Relaxed crystal structures

V7N9 (P-31m), relaxed in r2SCAN:
{"group": "P-31m", "cell": {"a": 4.979, "c": 6.919}, "sites": [["V", "1a", 0, 0, 0], ["V", "6k", 0.6359, 0, 0.316], ["N", "6k", 0.3248, 0, 0.1715], ["N", "1b", 0, 0, 0.5], ["N", "2d", "1/3", "2/3", 0.5]]}

V7N9 (P63/mcm), no spin, relaxed in r2SCAN:
{"group": "P6_3/mcm", "cell": {"a": 4.811, "c": 14.655}, "sites": [["V", "2b", 0, 0, 0], ["V", "12k", 0.6572, 0, 0.1582], ["N", "12k", 0.3206, 0, 0.0837], ["N", "6g", 0.3326, 0, 0.25]]}

V6N7 (P-6m2), relaxed in r2SCAN:
{"group": "P-6m2", "cell": {"a": 2.75, "c": 16.842}, "sites": [["N", "2h", "1/3", "2/3", 0.0398], ["V", "2g", 0, 0, 0.1101], ["N", "2h", "1/3", "2/3", 0.1893], ["V", "2g", 0, 0, 0.2655], ["N", "2h", "1/3", "2/3", 0.3442], ["V", "2g", 0, 0, 0.422], ["N", "1d", "1/3", "2/3", 0.5]]}

V12N13 (P-6m2), relaxed in r2SCAN:
{"group": "P-6m2", "cell": {"a": 2.739, "c": 32.689}, "sites": [["N", "2i", "2/3", "1/3", 0.0209], ["V", "2g", 0, 0, 0.0574], ["N", "2h", "1/3", "2/3", 0.0984], ["V", "2g", 0, 0, 0.1376], ["N", "2h", "1/3", "2/3", 0.1782], ["V", "2g", 0, 0, 0.2183], ["N", "2h", "1/3", "2/3", 0.2585], ["V", "2g", 0, 0, 0.2988], ["N", "2h", "1/3", "2/3", 0.339], ["V", "2g", 0, 0, 0.3793], ["N", "2h", "1/3", "2/3", 0.4195], ["V", "2g", 0, 0, 0.4598], ["N", "1d", "1/3", "2/3", 0.5]]}

V14N15 (P-6m2), relaxed in r2SCAN:
{"group": "P-6m2", "cell": {"a": 2.737, "c": 37.959}, "sites": [["N", "2i", "2/3", "1/3", 0.018], ["V", "2g", 0, 0, 0.0494], ["N", "2h", "1/3", "2/3", 0.0848], ["V", "2g", 0, 0, 0.1185], ["N", "2h", "1/3", "2/3", 0.1535], ["V", "2g", 0, 0, 0.188], ["N", "2h", "1/3", "2/3", 0.2227], ["V", "2g", 0, 0, 0.2573], ["N", "2h", "1/3", "2/3", 0.292], ["V", "2g", 0, 0, 0.3267], ["N", "2h", "1/3", "2/3", 0.3613], ["V", "2g", 0, 0, 0.396], ["N", "2h", "1/3", "2/3", 0.4307], ["V", "2g", 0, 0, 0.4653], ["N", "1d", "1/3", "2/3", 0.5]]}

V14N15 (P-6m2), relaxed in PBEsol:
{"group": "P-6m2", "cell": {"a": 2.717, "c": 37.83}, "sites": [["N", "2i", "2/3", "1/3", 0.0179], ["V", "2g", 0, 0, 0.0498], ["N", "2h", "1/3", "2/3", 0.0853], ["V", "2g", 0, 0, 0.119], ["N", "2h", "1/3", "2/3", 0.1539], ["V", "2g", 0, 0, 0.1884], ["N", "2h", "1/3", "2/3", 0.2231], ["V", "2g", 0, 0, 0.2577], ["N", "2h", "1/3", "2/3", 0.2923], ["V", "2g", 0, 0, 0.3269], ["N", "2h", "1/3", "2/3", 0.3615], ["V", "2g", 0, 0, 0.3961], ["N", "2h", "1/3", "2/3", 0.4308], ["V", "2g", 0, 0, 0.4654], ["N", "1d", "1/3", "2/3", 0.5]]}

V14N15 (R-3m), relaxed in r2SCAN:
{"group": "R-3m", "cell": {"a": 2.74, "c": 113.577}, "sites": [["N", "6c", 0, 0, 0.0059], ["V", "6c", 0, 0, 0.3169], ["N", "6c", 0, 0, 0.3615], ["V", "6c", 0, 0, 0.2938], ["N", "6c", 0, 0, 0.3845], ["V", "6c", 0, 0, 0.2706], ["N", "6c", 0, 0, 0.4076], ["V", "6c", 0, 0, 0.2474], ["N", "6c", 0, 0, 0.4308], ["V", "6c", 0, 0, 0.2243], ["N", "6c", 0, 0, 0.454], ["V", "6c", 0, 0, 0.2011], ["N", "6c", 0, 0, 0.4771], ["V", "6c", 0, 0, 0.178], ["N", "3b", 0, 0, 0.5]]}

V15N16 (P-6m2), relaxed in r2SCAN:
{"group": "P-6m2", "cell": {"a": 2.736, "c": 40.594}, "sites": [["N", "2i", "2/3", "1/3", 0.0168], ["V", "2g", 0, 0, 0.0462], ["N", "2h", "1/3", "2/3", 0.0793], ["V", "2g", 0, 0, 0.1108], ["N", "2h", "1/3", "2/3", 0.1435], ["V", "2g", 0, 0, 0.1758], ["N", "2h", "1/3", "2/3", 0.2083], ["V", "2g", 0, 0, 0.2407], ["N", "2h", "1/3", "2/3", 0.2731], ["V", "2g", 0, 0, 0.3055], ["N", "2h", "1/3", "2/3", 0.3379], ["V", "2g", 0, 0, 0.3703], ["N", "2h", "1/3", "2/3", 0.4028], ["V", "2g", 0, 0, 0.4352], ["N", "2h", "1/3", "2/3", 0.4676], ["V", "1b", 0, 0, 0.5]]}

V16N17 (P-6m2), relaxed in r2SCAN:
{"group": "P-6m2", "cell": {"a": 2.74, "c": 43.065}, "sites": [["N", "2g", 0, 0, 0.0158], ["V", "2i", "2/3", "1/3", 0.0435], ["N", "2h", "1/3", "2/3", 0.0745], ["V", "2i", "2/3", "1/3", 0.1042], ["N", "2h", "1/3", "2/3", 0.1344], ["V", "2g", 0, 0, 0.1641], ["N", "2h", "1/3", "2/3", 0.1947], ["V", "2g", 0, 0, 0.2251], ["N", "2h", "1/3", "2/3", 0.2557], ["V", "2g", 0, 0, 0.2862], ["N", "2h", "1/3", "2/3", 0.3167], ["V", "2g", 0, 0, 0.3473], ["N", "2h", "1/3", "2/3", 0.3778], ["V", "2g", 0, 0, 0.4084], ["N", "2h", "1/3", "2/3", 0.4389], ["V", "2g", 0, 0, 0.4695], ["N", "1d", "1/3", "2/3", 0.5]]}

V16N17 (P1), relaxed in r2SCAN:
{"group": "P1", "cell": {"a": 6.053, "b": 7.684, "c": 7.694, "alpha": 109.12, "beta": 90.82, "gamma": 119.69}, "sites": [["V", "1a", 0.0588, 0.7647, 0.1765], ["V", "1a", 0.1217, 0.5272, 0.3501], ["V", "1a", 0.1855, 0.2927, 0.5316], ["V", "1a", 0.2403, 0.0544, 0.7065], ["V", "1a", 0.2987, 0.8268, 0.8773], ["V", "1a", 0.3562, 0.5864, 0.0591], ["V", "1a", 0.3971, 0.3334, 0.2241], ["V", "1a", 0.4752, 0.1148, 0.4115], ["V", "1a", 0.5331, 0.8803, 0.5871], ["V", "1a", 0.613, 0.6616, 0.7747], ["V", "1a", 0.6522, 0.4086, 0.9407], ["V", "1a", 0.7153, 0.1742, 0.1097], ["V", "1a", 0.7734, 0.9362, 0.292], ["V", "1a", 0.8266, 0.6999, 0.4666], ["V", "1a", 0.8896, 0.4689, 0.6437], ["V", "1a", 0.945, 0.2331, 0.8248], ["N", "1a", 0.4034, 0.14, 0.9769], ["N", "1a", 0.4467, 0.9008, 0.1543], ["N", "1a", 0.5024, 0.6618, 0.3315], ["N", "1a", 0.5642, 0.4295, 0.5086], ["N", "1a", 0.6224, 0.1942, 0.6831], ["N", "1a", 0.668, 0.9585, 0.8553], ["N", "1a", 0.7297, 0.7125, 0.0437], ["N", "1a", 0.7954, 0.4852, 0.214], ["N", "1a", 0.8592, 0.2511, 0.3893], ["N", "1a", 0.9168, 0.0173, 0.5692], ["N", "1a", 0.9773, 0.773, 0.73], ["N", "1a", 0.0346, 0.5493, 0.9193], ["N", "1a", 0.0939, 0.325, 0.0988], ["N", "1a", 0.1565, 0.0773, 0.2882], ["N", "1a", 0.2106, 0.8397, 0.4481], ["N", "1a", 0.2749, 0.6071, 0.6279], ["N", "1a", 0.3294, 0.3712, 0.8036]]}
